Relaxed surfaces of TiO2 (C2/m)

Miller indices refer to the conventional cell with roughly a = 12.2 Å, b = 3.7 Å, c = 6.5 Å, beta = 107.0°. A slab's termination, or an adsorbate's site, needn't be the most stable one. Unless it was free, the lattice is the bulk crystal's, which may come from another functional.

A (100) slab (32 O and 16 Ti atoms), relaxed in r2SCAN with the first 20 atoms held:
48
Lattice="-7.4663 0 0 -3.7332 -6.5612 0 0 0 24.9946" pbc="T T F"
Ti -5.6 -0.621 8.983
Ti -1.867 -0.621 8.983
O -7.466 -4.207 9.634
O -3.733 -4.207 9.634
O -5.6 -2.233 9.699
O -1.867 -2.233 9.699
Ti -9.333 -4.047 10.075
Ti -5.6 -4.047 10.075
O -9.333 -6.121 10.569
O -5.6 -6.121 10.569
O -9.333 -4.006 11.928
O -5.6 -4.006 11.928
Ti -9.333 -6.08 12.422
Ti -5.6 -6.08 12.422
O -5.6 -1.332 12.798
O -1.867 -1.332 12.798
O -7.466 -5.92 12.863
O -3.733 -5.92 12.863
Ti -5.6 -2.944 13.515
Ti -1.867 -2.944 13.515
O -7.467 -5.961 6.14
O -3.733 -5.961 6.14
O -7.466 -3.084 6.725
O -3.733 -3.084 6.725
Ti -7.466 -1.083 6.77
Ti -3.733 -1.084 6.77
O -5.6 -1.186 7.082
O -1.867 -1.186 7.082
Ti -7.466 -4.64 7.521
Ti -3.733 -4.64 7.521
O -9.333 -4.968 8.113
O -5.6 -4.968 8.113
O -7.466 -0.415 8.549
O -3.733 -0.415 8.549
O -7.466 -3.15 13.949
O -3.733 -3.15 13.948
O -9.333 -5.158 14.385
O -5.6 -5.158 14.385
Ti -7.466 -5.487 14.976
Ti -3.733 -5.487 14.977
O -5.6 -2.38 15.415
O -1.866 -2.38 15.416
Ti -7.466 -2.482 15.727
Ti -3.733 -2.482 15.727
O -7.466 -0.482 15.772
O -3.733 -0.482 15.772
O -7.466 -4.166 16.357
O -3.733 -4.165 16.357

A (100) slab with H2O added as an adsorbate (2 H, 33 O and 16 Ti atoms), relaxed in r2SCAN with the first 16 atoms held:
51
Lattice="-7.4663 0 0 -3.7332 -6.5612 0 0 0 24.9946" pbc="T T F"
O -7.467 -5.961 6.139
O -3.733 -5.961 6.139
O -7.466 -3.084 6.724
O -3.733 -3.084 6.724
Ti -7.466 -1.083 6.769
Ti -3.733 -1.084 6.769
O -5.6 -1.186 7.081
O -1.867 -1.186 7.081
Ti -7.466 -4.64 7.519
Ti -3.733 -4.64 7.519
O -9.333 -4.968 8.111
O -5.6 -4.968 8.111
O -7.466 -0.415 8.548
O -3.733 -0.415 8.548
Ti -5.6 -0.621 8.981
Ti -1.867 -0.621 8.981
O -7.466 -4.142 9.49
O -3.733 -4.14 9.486
O -5.59 -2.209 9.708
O -1.855 -2.209 9.708
Ti -9.355 -4.068 9.946
Ti -5.62 -4.068 9.944
O -9.315 -6.058 10.514
O -5.578 -6.057 10.514
O -9.376 -4.011 11.844
O -5.621 -4.01 11.843
Ti -9.315 -5.967 12.44
Ti -5.584 -5.968 12.439
O -5.591 -1.264 12.529
O -1.935 -1.262 12.525
O -7.481 -5.868 12.939
O -3.748 -5.929 12.948
Ti -5.587 -2.824 13.288
Ti -1.918 -2.82 13.289
O -3.751 -3.066 13.791
O -7.484 -3.023 13.755
O -9.352 -5.082 14.348
O -5.608 -5.073 14.345
Ti -7.477 -5.323 14.933
Ti -3.745 -5.38 14.953
O -5.595 -2.203 15.189
O -1.902 -2.21 15.183
Ti -7.487 -2.297 15.516
Ti -3.76 -2.314 15.64
O -3.743 -0.304 15.745
O -7.495 -0.372 15.817
O -3.747 -4.042 16.25
O -7.48 -3.934 16.268
O -3.462 -1.921 17.75
H -3.02 -1.07 17.858
H -2.952 -2.619 18.176

A (100) slab with H2O added as an adsorbate (2 H, 33 O and 16 Ti atoms), relaxed in r2SCAN with the first 16 atoms held:
51
Lattice="-7.4663 0 0 -3.7332 -6.5612 0 0 0 24.9946" pbc="T T F"
O -7.467 -5.961 6.139
O -3.733 -5.961 6.139
O -7.466 -3.084 6.724
O -3.733 -3.084 6.724
Ti -7.466 -1.083 6.769
Ti -3.733 -1.084 6.769
O -5.6 -1.186 7.081
O -1.867 -1.186 7.081
Ti -7.466 -4.64 7.519
Ti -3.733 -4.64 7.519
O -9.333 -4.968 8.111
O -5.6 -4.968 8.111
O -7.466 -0.415 8.548
O -3.733 -0.415 8.548
Ti -5.6 -0.621 8.981
Ti -1.867 -0.621 8.981
O -7.466 -4.142 9.497
O -3.733 -4.143 9.501
O -5.599 -2.202 9.716
O -1.867 -2.202 9.716
Ti -9.332 -4.058 9.957
Ti -5.601 -4.058 9.957
O -9.331 -6.068 10.516
O -5.601 -6.068 10.516
O -9.32 -4 11.845
O -5.614 -4 11.845
Ti -9.328 -5.99 12.41
Ti -5.604 -5.99 12.41
O -5.541 -1.275 12.615
O -1.926 -1.275 12.615
O -7.467 -5.859 12.907
O -3.733 -5.937 12.878
Ti -5.519 -2.859 13.349
Ti -1.948 -2.858 13.349
O -3.734 -3.18 13.801
O -7.467 -3.091 13.822
O -9.335 -5.078 14.303
O -5.598 -5.077 14.303
Ti -7.467 -5.187 14.843
Ti -3.734 -5.414 14.872
O -5.558 -2.29 15.274
O -1.909 -2.291 15.274
Ti -7.467 -2.315 15.543
O -7.467 -0.419 15.695
O -3.733 -0.217 15.812
Ti -3.733 -2.463 15.906
O -3.734 -4.22 16.265
O -7.466 -4.014 16.26
H -3.731 -0.084 16.772
O -3.733 -1.953 17.676
H -3.73 -2.637 18.35

A (100) slab with NH3 added as an adsorbate (3 H, 1 N, 32 O and 16 Ti atoms), relaxed in r2SCAN with the first 16 atoms held:
52
Lattice="-7.4663 0 0 -3.7332 -6.5612 0 0 0 24.9946" pbc="T T F"
O -7.467 -5.961 6.139
O -3.733 -5.961 6.139
O -7.466 -3.084 6.724
O -3.733 -3.084 6.724
Ti -7.466 -1.083 6.769
Ti -3.733 -1.084 6.769
O -5.6 -1.186 7.081
O -1.867 -1.186 7.081
Ti -7.466 -4.64 7.519
Ti -3.733 -4.64 7.519
O -9.333 -4.968 8.111
O -5.6 -4.968 8.111
O -7.466 -0.415 8.548
O -3.733 -0.415 8.548
Ti -5.6 -0.621 8.981
Ti -1.867 -0.621 8.981
O -7.466 -4.14 9.487
O -3.733 -4.143 9.49
O -5.588 -2.21 9.707
O -1.857 -2.21 9.708
Ti -9.352 -4.067 9.945
Ti -5.62 -4.068 9.945
O -9.312 -6.057 10.515
O -5.584 -6.059 10.516
O -9.352 -4.008 11.844
O -5.642 -4.011 11.842
Ti -9.322 -5.969 12.438
Ti -5.588 -5.969 12.439
O -5.671 -1.262 12.523
O -1.855 -1.264 12.538
O -3.752 -5.861 12.936
O -7.485 -5.931 12.95
Ti -5.653 -2.822 13.288
Ti -1.843 -2.828 13.293
O -7.479 -3.071 13.789
O -3.745 -3.025 13.756
O -9.345 -5.07 14.345
O -5.625 -5.067 14.345
Ti -3.753 -5.305 14.925
Ti -7.484 -5.372 14.957
O -5.632 -2.196 15.177
O -1.852 -2.203 15.202
Ti -3.742 -2.287 15.509
Ti -7.471 -2.297 15.655
O -7.506 -0.291 15.724
O -3.765 -0.368 15.833
O -7.501 -4.044 16.247
O -3.756 -3.916 16.277
N -6.929 -1.905 17.785
H -6.311 -1.1 17.791
H -6.461 -2.721 18.162
H -7.726 -1.686 18.371

A (100) slab with NH3 added as an adsorbate (3 H, 1 N, 32 O and 16 Ti atoms), relaxed in r2SCAN with the first 16 atoms held:
52
Lattice="-7.4663 0 0 -3.7332 -6.5612 0 0 0 24.9946" pbc="T T F"
O -7.467 -5.961 6.139
O -3.733 -5.961 6.139
O -7.466 -3.084 6.724
O -3.733 -3.084 6.724
Ti -7.466 -1.083 6.769
Ti -3.733 -1.084 6.769
O -5.6 -1.186 7.081
O -1.867 -1.186 7.081
Ti -7.466 -4.64 7.519
Ti -3.733 -4.64 7.519
O -9.333 -4.968 8.111
O -5.6 -4.968 8.111
O -7.466 -0.415 8.548
O -3.733 -0.415 8.548
Ti -5.6 -0.621 8.981
Ti -1.867 -0.621 8.981
O -7.466 -4.139 9.49
O -3.733 -4.141 9.494
O -5.599 -2.207 9.708
O -1.868 -2.207 9.708
Ti -9.331 -4.069 9.939
Ti -5.599 -4.069 9.94
O -9.333 -6.056 10.514
O -5.604 -6.059 10.515
O -9.313 -4.004 11.837
O -5.606 -4.007 11.836
Ti -9.336 -5.966 12.436
Ti -5.601 -5.967 12.436
O -5.637 -1.264 12.528
O -1.819 -1.265 12.542
O -7.466 -5.934 12.938
O -3.733 -5.86 12.922
Ti -5.628 -2.824 13.286
Ti -1.817 -2.829 13.291
O -3.72 -3.02 13.749
O -7.455 -3.066 13.786
O -9.328 -5.074 14.329
O -5.608 -5.07 14.329
Ti -7.47 -5.387 14.945
Ti -3.739 -5.319 14.917
O -5.607 -2.216 15.189
O -1.831 -2.222 15.216
Ti -3.715 -2.304 15.5
Ti -7.446 -2.316 15.649
O -7.484 -0.304 15.706
O -3.742 -0.378 15.815
O -7.488 -4.061 16.239
O -3.744 -3.936 16.267
N -6.901 -1.927 17.779
H -6.333 -1.087 17.802
H -6.375 -2.724 18.118
H -7.698 -1.785 18.387

A (100) slab (32 O and 16 Ti atoms), relaxed in r2SCAN with the first 16 atoms held:
48
Lattice="-7.4663 0 0 -3.7332 -6.5612 0 0 0 24.9946" pbc="T T F"
O -7.467 -5.961 6.139
O -3.733 -5.961 6.139
O -7.466 -3.084 6.724
O -3.733 -3.084 6.724
Ti -7.466 -1.083 6.769
Ti -3.733 -1.084 6.769
O -5.6 -1.186 7.081
O -1.867 -1.186 7.081
Ti -7.466 -4.64 7.519
Ti -3.733 -4.64 7.519
O -9.333 -4.968 8.111
O -5.6 -4.968 8.111
O -7.466 -0.415 8.548
O -3.733 -0.415 8.548
Ti -5.6 -0.621 8.981
Ti -1.867 -0.621 8.981
O -7.467 -4.138 9.488
O -3.733 -4.138 9.488
O -5.6 -2.209 9.704
O -1.866 -2.209 9.704
Ti -9.333 -4.076 9.932
Ti -5.6 -4.076 9.932
O -9.332 -6.05 10.512
O -5.599 -6.05 10.512
O -9.332 -4.013 11.836
O -5.6 -4.013 11.836
Ti -9.33 -5.948 12.452
Ti -5.597 -5.948 12.452
O -5.6 -1.25 12.475
O -1.866 -1.25 12.474
O -7.466 -5.902 12.962
O -3.732 -5.901 12.962
Ti -5.6 -2.793 13.252
Ti -1.867 -2.793 13.252
O -7.466 -3.009 13.73
O -3.733 -3.009 13.73
O -9.332 -5.085 14.352
O -5.599 -5.085 14.352
Ti -7.465 -5.362 14.97
Ti -3.732 -5.362 14.97
O -5.6 -2.181 15.14
O -1.867 -2.181 15.14
Ti -7.466 -2.295 15.51
Ti -3.733 -2.295 15.51
O -7.466 -0.344 15.803
O -3.733 -0.344 15.803
O -7.466 -3.938 16.233
O -3.733 -3.938 16.233
